Relaxed structures from a DFT study of interstitial O near the interface of Si4O5N2 on Si(001)

They can include metastable forms and reference structures, such as a clean host or a free molecule. Learned potentials proposed many of the starting structures, and made any amorphous part.

A periodic cell (H12N44O109Si308), relaxed in HSE06:
473
Lattice="11.5491 11.5491 0 -11.5491 11.5491 0 -0.5436 -0.5228 28.8671" pbc="T T T"
O -0.623 7.244 0.16
O -0.631 18.82 0.163
O -11.159 11.314 0.328
O -8.248 11.285 0.349
O 0.394 11.374 0.345
Si 2.17 3.292 0.431
O 3.295 11.333 0.36
Si -1.247 11.423 0.539
Si 10.299 11.409 0.513
Si -2.209 3.813 0.582
O 5.023 6.036 0.617
Si -6.605 11.238 0.631
Si 4.937 11.252 0.638
Si -2.243 15.376 0.577
O 5.161 17.58 0.621
Si -6.97 7.537 0.682
Si 4.54 7.577 0.689
Si 2.215 15.137 0.662
Si -6.381 14.824 0.801
Si 5.208 14.85 0.837
O 1.663 4.7 1.047
Si -2.059 7.438 0.997
Si -2.073 18.987 0.999
Si 2.278 19.128 1.039
Si 2.26 7.77 1.103
Si -9.707 11.295 1.143
Si 1.844 11.418 1.16
Si -1.984 13.342 1.842
Si 9.564 13.325 1.836
O -5.995 8.075 1.869
O 5.563 8.073 1.856
Si -1.985 9.571 1.977
Si 9.552 9.57 1.968
Si -6.159 16.783 2.037
Si 1.791 17.08 2.041
Si -6.058 13.011 2.127
Si 5.488 13.014 2.141
Si 5.468 16.793 2.066
Si -2.175 5.518 2.235
Si 1.717 5.818 2.238
Si -9.708 13.327 2.211
Si -2.189 17.061 2.23
Si -6.012 9.666 2.306
Si 5.538 9.665 2.303
Si 1.848 13.433 2.254
Si 1.816 20.942 2.411
Si 1.815 9.553 2.481
Si -3.969 13.275 3.273
Si 7.583 13.27 3.276
Si -0.183 1.877 3.408
Si -4.157 5.608 3.433
Si -3.927 9.653 3.401
Si 7.619 9.651 3.4
Si -0.191 13.432 3.431
Si -0.161 17.116 3.434
Si -4.198 17.151 3.401
Si -0.226 5.646 3.544
Si 3.642 17.119 3.523
Si -0.217 21.012 3.529
Si 3.636 5.597 3.58
Si -0.229 9.489 3.564
Si -7.85 13.287 3.615
Si 3.708 13.289 3.645
Si -7.858 9.575 3.757
Si 3.715 9.595 3.785
Si -4.053 7.617 4.722
Si 7.487 7.605 4.705
Si -4.065 15.208 4.736
Si 7.498 15.201 4.746
Si -3.969 11.489 4.826
Si -0.197 11.482 4.813
Si 7.583 11.486 4.828
Si 11.366 11.467 4.787
Si -0.203 19.054 4.822
Si -0.173 3.719 4.875
Si 3.701 7.548 4.926
Si -0.23 7.564 4.904
Si -7.863 15.236 4.932
Si 3.702 15.247 4.932
Si -0.177 15.271 4.877
Si 3.695 19.071 4.89
Si -7.912 11.469 5.051
Si 3.656 11.477 5.084
Si -2.153 19.084 6.139
Si -2.137 3.703 6.176
Si -5.912 7.564 6.196
Si -2.176 7.567 6.194
Si 1.73 7.556 6.224
Si 5.649 7.574 6.212
Si -5.897 11.437 6.223
Si 5.669 11.444 6.245
Si -2.084 11.467 6.213
Si 9.479 11.454 6.196
Si -5.912 15.225 6.222
Si 1.745 15.243 6.246
Si 5.647 15.232 6.228
Si -2.147 15.264 6.168
Si 1.729 19.091 6.193
Si 1.739 3.69 6.254
Si -9.882 11.447 6.257
Si 1.668 11.451 6.267
Si -2.123 9.512 7.544
Si 9.441 9.486 7.508
Si -2.136 17.187 7.547
Si 1.707 21.034 7.536
Si 1.718 1.787 7.623
Si -5.9 5.636 7.562
Si -2.134 5.636 7.555
Si 1.743 5.637 7.593
Si -5.937 9.495 7.556
Si 1.708 9.498 7.558
Si 5.623 9.5 7.571
Si -5.926 13.323 7.6
Si 1.721 13.344 7.624
Si 5.63 13.332 7.611
Si 9.45 13.348 7.583
Si -2.106 13.363 7.584
Si -5.905 17.182 7.559
Si 1.744 17.188 7.585
Si -0.198 5.641 8.935
Si 3.697 5.642 8.924
Si -7.904 9.506 8.871
Si -4.027 9.512 8.929
Si -0.197 9.503 8.917
Si 3.651 9.511 8.883
Si 7.544 9.504 8.919
Si -7.873 13.309 8.924
Si 3.678 13.313 8.928
Si -0.198 17.19 8.927
Si 3.697 17.191 8.919
Si -0.195 21.043 8.9
Si -0.19 1.786 8.966
Si -4.018 5.638 8.959
Si -4.021 13.321 8.954
Si -0.191 13.342 8.964
Si 7.537 13.319 8.958
Si -4.02 17.187 8.953
Si -0.178 -0.156 10.313
Si -4.027 3.692 10.285
Si -0.176 3.705 10.298
Si -7.89 7.606 10.252
Si -4.021 7.594 10.284
Si -0.176 7.599 10.275
Si 3.658 7.607 10.257
Si 7.53 7.592 10.28
Si -7.892 11.389 10.286
Si -4.034 11.406 10.335
Si -0.178 11.403 10.32
Si 3.66 11.394 10.293
Si 7.525 11.4 10.329
Si -7.865 15.233 10.263
Si -4.031 15.243 10.281
Si 3.684 15.236 10.264
Si -0.176 15.257 10.297
Si -0.176 19.146 10.268
Si -2.111 3.655 11.619
Si 1.771 3.667 11.635
Si -2.088 7.618 11.627
Si -5.969 7.67 11.608
Si 5.581 7.672 11.607
Si -5.953 15.242 11.63
Si -2.112 15.203 11.616
Si 1.77 15.217 11.635
Si 5.596 15.242 11.63
Si 1.746 19.116 11.646
Si -2.088 19.165 11.623
Si 1.745 7.57 11.654
Si -9.789 11.385 11.684
Si -5.991 11.4 11.669
Si -2.096 11.406 11.688
Si 1.761 11.389 11.689
Si 5.566 11.398 11.667
Si 9.456 11.402 11.686
Si -2.066 5.625 12.837
Si -6.012 5.704 12.841
Si 5.537 5.705 12.838
Si -2.065 17.174 12.835
Si 1.757 5.597 12.959
Si -5.988 13.319 13.018
Si 5.563 13.318 13.017
Si 1.757 17.148 12.956
Si -2.105 1.771 13.054
Si 1.746 1.763 13.054
Si -9.747 9.465 13.071
Si -5.935 9.53 13.11
Si -2.102 9.503 13.074
Si 1.8 9.47 13.079
Si 5.614 9.531 13.11
Si 9.446 9.499 13.072
Si -2.105 13.322 13.055
Si 1.746 13.314 13.058
Si -4.033 5.784 14.029
Si -4.034 17.334 14.026
Si -0.212 5.447 14.242
Si -0.21 16.997 14.241
Si 3.697 5.681 14.299
Si 3.695 17.23 14.3
Si -0.183 1.715 14.433
Si -0.154 9.427 14.396
Si -4.068 13.282 14.376
Si -0.184 13.266 14.436
Si 7.481 13.283 14.375
Si -7.878 13.368 14.432
Si 3.672 13.369 14.432
Si -0.151 20.968 14.387
Si -7.84 9.46 14.519
Si 3.711 9.463 14.523
Si -3.993 9.629 14.51
Si 7.553 9.629 14.51
Si -4.222 3.871 15.273
Si -4.221 15.421 15.271
Si -0.124 7.369 15.523
Si -0.123 18.916 15.525
Si -4.016 7.548 15.579
Si 7.531 7.547 15.578
Si 3.607 3.817 15.734
Si 3.604 15.366 15.735
Si -0.27 3.621 15.823
Si -11.736 11.312 15.79
Si -0.19 11.322 15.804
Si -7.821 11.451 15.804
Si 3.727 11.454 15.809
Si -0.265 15.174 15.823
Si -7.809 7.474 15.865
Si 3.741 7.474 15.864
Si -3.929 11.539 16.048
Si 7.613 11.542 16.047
Si -2.488 3.865 16.739
Si -2.482 15.418 16.732
Si -2.063 7.08 16.767
Si -5.928 15.997 16.783
Si 5.617 16.001 16.78
Si -2.064 18.63 16.766
Si -5.762 6.8 16.94
Si 5.786 6.797 16.94
Si 1.691 6.88 16.913
Si 1.692 18.429 16.918
Si 1.698 4.379 17.046
Si -9.809 11.736 17.007
Si 1.741 11.742 17.015
H -9.831 13.236 17.001
H 1.722 13.241 17.01
Si 1.699 15.926 17.055
Si -5.975 11.507 17.293
Si 5.568 11.515 17.305
N -2.257 5.429 17.409
Si 9.673 11.503 17.449
N -2.258 16.979 17.41
Si -1.874 11.511 17.473
O -3.249 14.303 17.742
O -3.261 2.758 17.755
O 1.386 7.837 18.22
O -6.186 10.116 18.198
O 5.356 10.121 18.203
O 1.387 19.388 18.224
O -5.505 15.495 18.324
O 6.03 15.501 18.322
N -1.787 7.635 18.404
O -2.084 10.229 18.445
O 9.456 10.232 18.433
N -5.904 12.898 18.395
N 5.632 12.9 18.416
N -1.792 19.186 18.402
O -1.3 1.107 18.495
O 1.977 3.717 18.529
O -5.249 6.972 18.494
O 6.296 6.972 18.495
O -1.315 12.657 18.54
O 1.976 15.261 18.539
Si -4.646 14.141 18.576
Si 6.887 14.148 18.585
Si -1.848 6.011 18.943
Si -1.853 17.564 18.944
Si -9.705 11.499 19.343
Si -2.163 8.938 19.413
Si 1.84 11.499 19.351
Si -2.171 20.493 19.406
O -0.416 5.455 19.457
Si -7.119 9.946 19.541
Si 4.424 9.947 19.545
O -0.422 17.008 19.46
O -8.129 8.673 19.558
O 3.418 8.672 19.554
N -7.989 11.449 19.585
N 3.554 11.449 19.602
Si 1.814 8.373 19.676
Si 1.814 19.925 19.68
Si -7.009 12.874 19.756
Si 4.529 12.874 19.783
N 1.046 1.492 19.923
Si -4.404 7.061 19.878
N 1.042 13.039 19.939
Si -4.408 18.614 19.878
Si -0.68 1.319 19.997
Si 1.922 3.042 20.006
N -3.746 8.664 20.014
N 7.797 8.669 20.009
N -10.355 9.994 20.045
N 1.192 9.989 20.043
Si -0.681 12.862 20.039
Si 1.916 14.591 20.019
N -3.057 5.927 20.123
O -4.131 13.841 20.071
O 7.387 13.859 20.085
N -3.062 17.481 20.126
N -8.066 14.071 20.541
N 3.473 14.071 20.567
O 1.364 7.104 20.669
O -1.169 9.027 20.744
O 1.359 18.657 20.673
O -1.176 20.586 20.735
O -1.423 2.491 20.838
Si 0.45 5.707 20.809
O -6.135 9.71 20.8
O 5.406 9.707 20.804
O -3.984 11.235 20.828
O 7.546 11.243 20.814
Si 0.444 17.261 20.812
H -5.405 6.833 20.924
H 6.141 6.839 20.925
O -0.926 11.534 20.914
O 10.615 11.546 20.878
O -1.399 14.028 20.911
O 1.329 4.298 20.952
O 1.321 15.851 20.958
Si -4.535 9.734 21.073
Si 7.007 9.739 21.068
Si -0.09 10.184 21.177
Si -4.5 12.729 21.211
Si 7.031 12.733 21.216
Si -0.1 21.748 21.164
N -6.18 12.707 21.296
N 5.354 12.707 21.329
Si -2.524 5.645 21.728
Si -2.532 17.199 21.732
N -0.79 5.88 22.026
H -8.651 12.063 22.046
Si -7.665 13.146 22.032
N -0.796 17.431 22.029
H 2.89 12.062 22.079
Si 3.869 13.152 22.066
Si -2.297 2.653 22.217
O -2.891 4.148 22.211
O -2.903 15.704 22.218
Si -2.3 14.213 22.27
O -3.575 13.217 22.44
O 7.974 13.216 22.43
O -3.455 6.678 22.558
O -4.244 9.248 22.603
O 7.302 9.257 22.598
O -3.462 18.235 22.561
O 0.552 10.349 22.669
O -11.032 10.376 22.663
Si -4.323 7.797 23.321
Si 7.216 7.808 23.319
O -5.908 7.412 23.376
O 5.63 7.425 23.375
O -1.356 2.352 23.48
O -7.559 13.555 23.602
O 3.95 13.576 23.639
O -1.403 13.969 23.583
H 1.272 4.757 23.723
Si -0.586 6.166 23.717
H 1.275 16.295 23.72
Si -0.589 17.709 23.721
O -0.76 7.747 24.074
O -0.749 19.288 24.087
Si -10.541 10.88 24.152
Si 1.009 10.868 24.166
H -4.468 4.364 24.341
N 0.861 5.468 24.311
O -8.311 8.07 24.345
O -9.025 11.461 24.319
H -4.466 15.924 24.349
N 0.854 16.997 24.312
O -1.9 5.532 24.445
O 3.225 8.066 24.357
O 2.507 11.482 24.376
O -1.906 17.086 24.451
O 0.042 12.075 24.62
O 0.071 0.542 24.658
Si -6.832 7.495 24.7
Si 4.709 7.503 24.703
Si -1.086 1.637 24.897
N -3.717 7.732 24.924
Si -7.942 12.551 24.862
Si 3.585 12.581 24.916
N -3.729 19.296 24.922
Si -1.067 13.191 24.955
N 0.882 9.461 25.133
N 0.889 21.02 25.116
N -4.43 4.94 25.169
N -4.428 16.501 25.175
Si -3.156 6.073 25.315
Si -3.162 17.641 25.314
O -6.93 6.013 25.384
O 4.623 6.022 25.389
Si -0.637 8.727 25.365
O -6.629 11.774 25.404
O 4.912 11.807 25.428
Si -0.631 20.293 25.358
Si -9.347 8.483 25.542
O -1.755 9.879 25.502
O 9.789 9.888 25.469
Si 2.195 8.472 25.563
O -2.333 12.439 25.627
O 9.194 12.43 25.559
N -6.167 8.601 25.839
N 5.37 8.616 25.836
O -0.685 2.83 25.89
Si 1.358 5.52 25.966
Si -4.485 8.814 26.044
Si 7.05 8.824 26.045
N -4.273 10.535 26.048
N 7.266 10.543 26.049
O -8.492 13.488 26.049
O -0.544 14.299 25.997
Si 1.351 17.082 25.964
O 3.055 13.505 26.133
Si -5.796 5.135 26.174
O 1.823 7.045 26.242
Si -5.798 16.687 26.178
O 1.813 18.608 26.213
Si -2.646 10.995 26.284
Si 8.898 11.002 26.255
O 2.499 4.44 26.351
O 2.486 16.011 26.394
O -0.637 7.847 26.715
O -8.589 9.353 26.659
O 2.95 9.357 26.671
Si -5.626 11.447 26.654
Si 5.921 11.46 26.668
O -0.64 19.449 26.731
N -6.432 15.208 26.782
N 5.118 15.218 26.808
N -2.661 6.125 26.939
Si -8.121 14.799 26.948
N -2.671 17.713 26.937
N 0.028 5.188 27.016
Si 3.421 14.838 27.018
N 0.004 16.787 27.003
Si -7.097 9.085 27.185
Si 4.446 9.095 27.188
Si -0.385 3.533 27.304
O -5.089 12.831 27.302
O 6.47 12.837 27.321
O -5.232 6.018 27.426
Si -1.066 6.448 27.427
Si -0.391 15.149 27.356
O -5.243 17.552 27.448
Si -1.081 18.049 27.426
O -4.074 8.359 27.552
O 7.445 8.366 27.557
O 9.231 11.033 27.846
Si -3.895 6.777 27.942
N -6.46 10.527 27.887
N 5.083 10.535 27.895
O -2.332 11.011 27.878
Si -5.469 14.29 27.93
Si 6.102 14.302 27.943
Si -3.913 18.335 27.948
O 0.744 2.568 27.95
O 4.374 7.89 28.242
O 0.735 14.393 28.219
O -7.172 7.89 28.251
O -1.652 15.131 28.334
O -1.569 3.519 28.38
O -4.065 3.409 28.474
O -4.109 14.954 28.488
H 1.152 7.407 28.621
N -8.348 14.408 28.637
H 1.217 18.851 28.55
N 3.207 14.55 28.736
